Relaxed surfaces of TlTa7O19 (P-6c2)

Miller indices refer to the conventional cell with roughly a = 6.2 Å, c = 19.9 Å. A slab's termination, or an adsorbate's site, needn't be the most stable one. Unless it was free, the lattice is the bulk crystal's, which may come from another functional.

A (0001) slab with H added as an adsorbate (1 H, 76 O, 28 Ta and 4 Tl atoms, net moment 1 μB), relaxed in r2SCAN with the first 29 atoms held:
109
Lattice="6.2068 0 0 0 10.7506 0 0 0 35.0147" pbc="T T F"
O 0.666 1.646 5.977
O 1.275 5.312 6.051
O 0.78 9.116 6.097
O 3.305 8.902 7.373
Ta 0.754 1.793 7.673
Ta 1.223 9.158 7.747
O 6.014 3.676 7.794
Ta 1.158 5.328 7.754
O 2.348 0.271 7.907
O 4.591 1.665 7.887
O 2.279 3.073 7.987
O 3.326 5.298 7.994
O 5.614 6.197 8.043
O 1.855 7.215 8.147
Ta 4.245 10.441 8.21
O 0.017 0.023 8.277
Ta 4.129 3.522 8.285
Ta 4.027 7.223 8.278
O 5.398 8.655 8.331
O 0.481 1.994 10.108
O 4.422 3.704 10.118
O 1.183 4.782 10.133
O 3.758 7.375 10.135
O 1.521 9.282 10.149
O 4.05 10.297 10.055
Tl 0.06 0.035 11.138
Ta 0.08 3.551 11.161
Ta 2.997 8.987 11.306
Tl 3.023 5.324 11.358
O 5.085 4.825 12.28
O 2.503 7.408 12.337
O 4.761 9.376 12.314
O 5.681 2.031 12.414
O 1.586 3.788 12.412
O 2.046 10.257 12.432
O 3.08 5.384 13.935
O 0.011 0.007 14.059
O 4.659 7.177 14.244
O 3.859 0.494 14.347
Ta 5.327 1.805 14.34
O 3.853 3.138 14.308
Ta 5.083 5.23 14.305
O 0.755 5.835 14.276
O 0.75 8.471 14.322
Ta 5.094 9.117 14.33
O 1.576 1.808 14.388
Ta 1.97 3.739 14.415
Ta 2.236 7.172 14.408
Ta 1.981 10.639 14.444
O 3.105 8.972 14.503
O 6.182 3.595 14.561
O 4.787 5.167 16.186
O 5.128 9.382 16.241
O 5.557 1.614 16.271
O 2.017 4.024 16.284
O 2.442 7 16.255
O 1.723 10.503 16.32
O 6.189 3.624 17.962
O 3.081 8.954 17.985
Ta 5.333 1.813 18.111
Ta 5.088 5.305 18.056
O 0.744 5.913 18.147
O 4.672 7.209 18.143
Ta 5.065 9.156 18.115
O 3.874 0.422 18.233
O 3.821 3.06 18.188
Ta 1.979 3.727 18.178
Ta 2.231 7.176 18.191
O 0.762 8.552 18.244
Ta 1.962 10.586 18.221
O 1.533 1.793 18.264
O 3.108 5.375 18.441
O 6.179 0.027 18.613
O 5.581 2.174 20.148
O 5.144 4.979 20.058
O 1.6 4.008 20.172
O 2.556 7.302 20.175
O 4.681 9.13 20.163
O 2.082 10.17 20.206
Tl 6.108 0.03 21.22
Ta 6.081 3.703 21.166
Tl 3.171 5.475 21.34
Ta 3.185 8.985 21.34
O 4.538 4.021 22.348
O 0.909 5.066 22.41
O 1.27 8.974 22.42
O 0.596 2.254 22.464
O 3.585 7.434 22.551
O 3.965 10.17 22.568
O 3.038 5.511 24.143
Ta 1.057 5.189 24.239
Ta 0.938 8.989 24.206
O 0.082 0.027 24.295
Ta 0.79 1.981 24.279
O 2.21 3.401 24.264
O 4.827 1.982 24.429
O 5.343 5.775 24.487
O 5.311 8.474 24.543
O 1.415 7.119 24.636
Ta 3.763 7.304 24.63
Ta 4.118 0.101 24.716
O 2.357 0.941 24.671
Ta 4.23 3.946 24.725
O 2.807 9.113 24.811
O 0.085 3.682 25.126
O 3.85 4.133 26.408
O 3.678 6.872 26.441
O 4.441 10.661 26.393
H 3.721 5.981 26.844

A (0001) slab with H added as an adsorbate (1 H, 76 O, 28 Ta and 4 Tl atoms, net moment 1 μB), relaxed in r2SCAN with the first 29 atoms held:
109
Lattice="6.2068 0 0 0 10.7506 0 0 0 35.0147" pbc="T T F"
O 0.666 1.646 5.977
O 1.275 5.312 6.051
O 0.78 9.116 6.097
O 3.305 8.902 7.373
Ta 0.754 1.793 7.673
Ta 1.223 9.158 7.747
O 6.014 3.676 7.794
Ta 1.158 5.328 7.754
O 2.348 0.271 7.907
O 4.591 1.665 7.887
O 2.279 3.073 7.987
O 3.326 5.298 7.994
O 5.614 6.197 8.043
O 1.855 7.215 8.147
Ta 4.245 10.441 8.21
O 0.017 0.023 8.277
Ta 4.129 3.522 8.285
Ta 4.027 7.223 8.278
O 5.398 8.655 8.331
O 0.481 1.994 10.108
O 4.422 3.704 10.118
O 1.183 4.782 10.133
O 3.758 7.375 10.135
O 1.521 9.282 10.149
O 4.05 10.297 10.055
Tl 0.06 0.035 11.138
Ta 0.08 3.551 11.161
Ta 2.997 8.987 11.306
Tl 3.023 5.324 11.358
O 5.086 4.826 12.291
O 2.506 7.406 12.338
O 4.761 9.374 12.306
O 5.676 2.038 12.409
O 1.58 3.796 12.416
O 2.042 10.264 12.422
O 3.079 5.389 13.946
O 0.008 0.005 14.043
O 3.849 0.514 14.324
Ta 5.322 1.805 14.327
O 3.858 3.158 14.315
Ta 5.077 5.218 14.315
O 0.757 5.82 14.288
O 4.653 7.168 14.255
O 0.744 8.453 14.311
Ta 5.098 9.106 14.322
O 1.572 1.818 14.386
Ta 1.963 3.756 14.431
Ta 2.239 7.176 14.416
Ta 1.981 10.655 14.427
O 3.102 8.978 14.489
O 6.179 3.591 14.584
O 4.805 5.177 16.218
O 5.123 9.381 16.218
O 5.539 1.586 16.255
O 2.033 4.046 16.291
O 2.441 7.004 16.267
O 1.711 10.506 16.298
O 6.201 3.588 17.938
O 3.092 8.976 17.952
Ta 5.349 1.792 18.089
Ta 5.077 5.235 18.084
Ta 5.082 9.1 18.094
O 3.849 0.484 18.231
O 1.545 1.794 18.207
O 3.87 3.127 18.194
Ta 1.986 3.739 18.202
O 0.768 5.842 18.238
Ta 2.235 7.182 18.206
O 4.677 7.17 18.169
O 0.754 8.495 18.204
Ta 1.985 10.609 18.186
O 6.188 -0.001 18.537
O 3.118 5.385 18.55
O 5.21 4.802 20.115
O 2.59 7.551 20.115
O 4.729 9.192 20.103
O 5.596 1.991 20.188
O 1.605 3.816 20.156
O 1.971 10.277 20.24
Ta 6.148 3.554 21.178
Tl 6.158 10.702 21.156
Tl 3.215 5.512 21.344
Ta 3.222 9.015 21.353
O 0.748 1.917 22.431
O 1.005 4.868 22.433
O 4.353 10.263 22.395
O 3.616 7.607 22.535
O 1.364 9.175 22.476
O 4.822 3.786 22.569
O 3.194 5.412 24.086
Ta 1.211 5.078 24.234
Ta 0.997 1.815 24.255
O 2.411 3.269 24.293
Ta 1.099 8.933 24.283
O 2.57 0.777 24.463
O 4.98 1.843 24.477
O 5.507 5.676 24.494
Ta 4.413 3.782 24.56
O 1.533 7.044 24.569
O 5.427 8.5 24.616
O 0.266 10.696 24.65
Ta 3.921 7.167 24.759
Ta 4.323 10.666 24.829
O 2.954 9.041 24.858
O 0.253 3.552 25.059
O 4.076 4.116 26.374
O 3.774 6.822 26.453
O 4.386 10.719 26.537
H 4.008 4.971 26.839

A (0001) slab with H added as an adsorbate (1 H, 76 O, 28 Ta and 4 Tl atoms, net moment 1 μB), relaxed in r2SCAN with the first 29 atoms held:
109
Lattice="6.2068 0 0 0 10.7506 0 0 0 35.0147" pbc="T T F"
O 0.666 1.646 5.977
O 1.275 5.312 6.051
O 0.78 9.116 6.097
O 3.305 8.902 7.373
Ta 0.754 1.793 7.673
Ta 1.223 9.158 7.747
O 6.014 3.676 7.794
Ta 1.158 5.328 7.754
O 2.348 0.271 7.907
O 4.591 1.665 7.887
O 2.279 3.073 7.987
O 3.326 5.298 7.994
O 5.614 6.197 8.043
O 1.855 7.215 8.147
Ta 4.245 10.441 8.21
O 0.017 0.023 8.277
Ta 4.129 3.522 8.285
Ta 4.027 7.223 8.278
O 5.398 8.655 8.331
O 0.481 1.994 10.108
O 4.422 3.704 10.118
O 1.183 4.782 10.133
O 3.758 7.375 10.135
O 1.521 9.282 10.149
O 4.05 10.297 10.055
Tl 0.06 0.035 11.138
Ta 0.08 3.551 11.161
Ta 2.997 8.987 11.306
Tl 3.023 5.324 11.358
O 5.086 4.822 12.284
O 2.501 7.404 12.33
O 4.76 9.376 12.313
O 5.678 2.032 12.417
O 1.586 3.787 12.413
O 2.045 10.256 12.431
O 3.079 5.38 13.93
O 0.01 0.006 14.061
O 4.657 7.172 14.244
O 3.858 0.5 14.349
Ta 5.331 1.803 14.347
O 3.856 3.143 14.319
Ta 5.077 5.223 14.313
O 0.753 5.826 14.274
O 0.744 8.464 14.315
Ta 5.092 9.112 14.327
O 1.575 1.811 14.378
Ta 1.968 3.741 14.416
Ta 2.23 7.171 14.391
Ta 1.982 10.643 14.444
O 3.101 8.971 14.503
O 6.183 3.593 14.564
O 4.797 5.159 16.2
O 2.452 6.976 16.229
O 5.133 9.387 16.232
O 5.56 1.624 16.283
O 2.012 4.006 16.296
O 1.716 10.524 16.316
O 3.079 8.952 17.926
O 6.193 3.621 18.003
Ta 5.336 1.807 18.129
Ta 5.078 5.294 18.074
O 0.731 5.91 18.148
O 4.668 7.203 18.143
Ta 5.056 9.148 18.104
O 3.878 0.413 18.239
O 3.825 3.06 18.197
Ta 1.98 3.723 18.187
Ta 2.214 7.174 18.155
O 0.756 8.554 18.199
Ta 1.968 10.575 18.219
O 1.536 1.786 18.289
O 3.098 5.372 18.438
O 6.18 0.015 18.624
O 5.122 4.96 20.093
O 2.515 7.338 20.096
O 5.569 2.169 20.159
O 1.631 4.026 20.217
O 4.671 9.093 20.159
O 2.105 10.114 20.192
Ta 6.033 3.682 21.219
Tl 6.156 10.715 21.164
Tl 3.084 5.384 21.345
Ta 3.16 8.827 21.306
O 1.267 8.849 22.333
O 0.621 2.144 22.426
O 4.572 3.931 22.414
O 3.532 7.244 22.443
O 0.919 4.974 22.513
O 3.982 10.053 22.601
Ta 0.924 8.808 24.129
Ta 0.838 1.835 24.221
O 2.234 3.251 24.236
O 0.156 10.636 24.309
O 4.859 1.767 24.367
Ta 1.051 5.04 24.353
O 5.276 8.385 24.416
O 2.462 0.803 24.53
O 3.008 5.36 24.549
Ta 4.141 10.665 24.501
O 5.355 5.598 24.692
O 1.386 7 24.688
O 2.772 9.027 24.724
Ta 4.232 3.748 24.838
Ta 3.762 7.176 24.872
O 0.105 3.46 25.145
O 4.424 10.341 26.33
O 3.89 3.572 26.506
O 3.812 7.277 26.589
H 4.266 9.528 26.83

A (0001) slab (76 O, 28 Ta and 4 Tl atoms), relaxed in r2SCAN with the first 29 atoms held:
108
Lattice="6.2068 0 0 0 10.7506 0 0 0 35.0147" pbc="T T F"
O 0.666 1.646 5.977
O 1.275 5.312 6.051
O 0.78 9.116 6.097
O 3.305 8.902 7.373
Ta 0.754 1.793 7.673
Ta 1.223 9.158 7.747
O 6.014 3.676 7.794
Ta 1.158 5.328 7.754
O 2.348 0.271 7.907
O 4.591 1.665 7.887
O 2.279 3.073 7.987
O 3.326 5.298 7.994
O 5.614 6.197 8.043
O 1.855 7.215 8.147
Ta 4.245 10.441 8.21
O 0.017 0.023 8.277
Ta 4.129 3.522 8.285
Ta 4.027 7.223 8.278
O 5.398 8.655 8.331
O 0.481 1.994 10.108
O 4.422 3.704 10.118
O 1.183 4.782 10.133
O 3.758 7.375 10.135
O 1.521 9.282 10.149
O 4.05 10.297 10.055
Tl 0.06 0.035 11.138
Ta 0.08 3.551 11.161
Ta 2.997 8.987 11.306
Tl 3.023 5.324 11.358
O 5.086 4.823 12.289
O 2.504 7.403 12.333
O 4.759 9.377 12.311
O 5.675 2.034 12.414
O 1.587 3.789 12.414
O 2.041 10.261 12.426
O 3.079 5.383 13.94
O 0.009 0.005 14.055
O 3.853 0.509 14.341
Ta 5.328 1.802 14.337
O 3.856 3.15 14.322
Ta 5.077 5.219 14.318
O 0.756 5.821 14.283
O 4.655 7.167 14.257
O 0.743 8.457 14.315
Ta 5.095 9.108 14.326
O 1.575 1.814 14.379
Ta 1.966 3.747 14.42
Ta 2.234 7.172 14.403
Ta 1.982 10.648 14.434
O 3.099 8.975 14.489
O 6.183 3.589 14.563
O 4.814 5.14 16.213
O 2.456 6.992 16.243
O 5.114 9.395 16.22
O 5.561 1.621 16.274
O 2.009 4.019 16.3
O 1.709 10.519 16.308
O 6.204 3.598 18.039
O 3.079 8.965 17.95
Ta 5.338 1.794 18.114
Ta 5.082 5.269 18.086
O 4.678 7.187 18.14
Ta 5.068 9.119 18.097
O 3.858 0.448 18.235
O 3.848 3.086 18.201
Ta 1.992 3.733 18.193
O 0.748 5.881 18.18
Ta 2.221 7.178 18.178
O 0.751 8.523 18.194
Ta 1.974 10.593 18.201
O 1.553 1.792 18.266
O 3.111 5.38 18.467
O 6.183 0.006 18.576
O 5.14 4.881 20.098
O 2.568 7.416 20.096
O 4.687 9.166 20.103
O 5.602 2.023 20.184
O 1.663 3.999 20.216
O 1.983 10.194 20.23
Ta 6.089 3.605 21.215
Tl 6.118 10.697 21.163
Tl 3.147 5.397 21.379
Ta 3.174 8.917 21.354
O 0.65 1.975 22.38
O 4.624 3.883 22.375
O 3.574 7.344 22.4
O 1.313 9.067 22.396
O 4.277 10.138 22.389
O 0.935 4.905 22.467
Ta 0.916 1.827 24.239
O 2.286 3.259 24.185
O 3.112 5.378 24.241
Ta 1.018 8.878 24.23
Ta 1.133 5.046 24.312
O 4.951 1.818 24.369
O 2.503 0.803 24.481
O 5.376 8.424 24.526
O 0.215 10.652 24.525
O 5.443 5.625 24.614
O 1.48 7.019 24.63
O 2.904 9.031 24.718
Ta 4.317 3.76 24.772
Ta 3.851 7.147 24.843
Ta 4.253 10.683 24.765
O 0.194 3.505 25.145
O 3.874 3.715 26.422
O 3.762 7.001 26.54
O 4.373 10.661 26.467
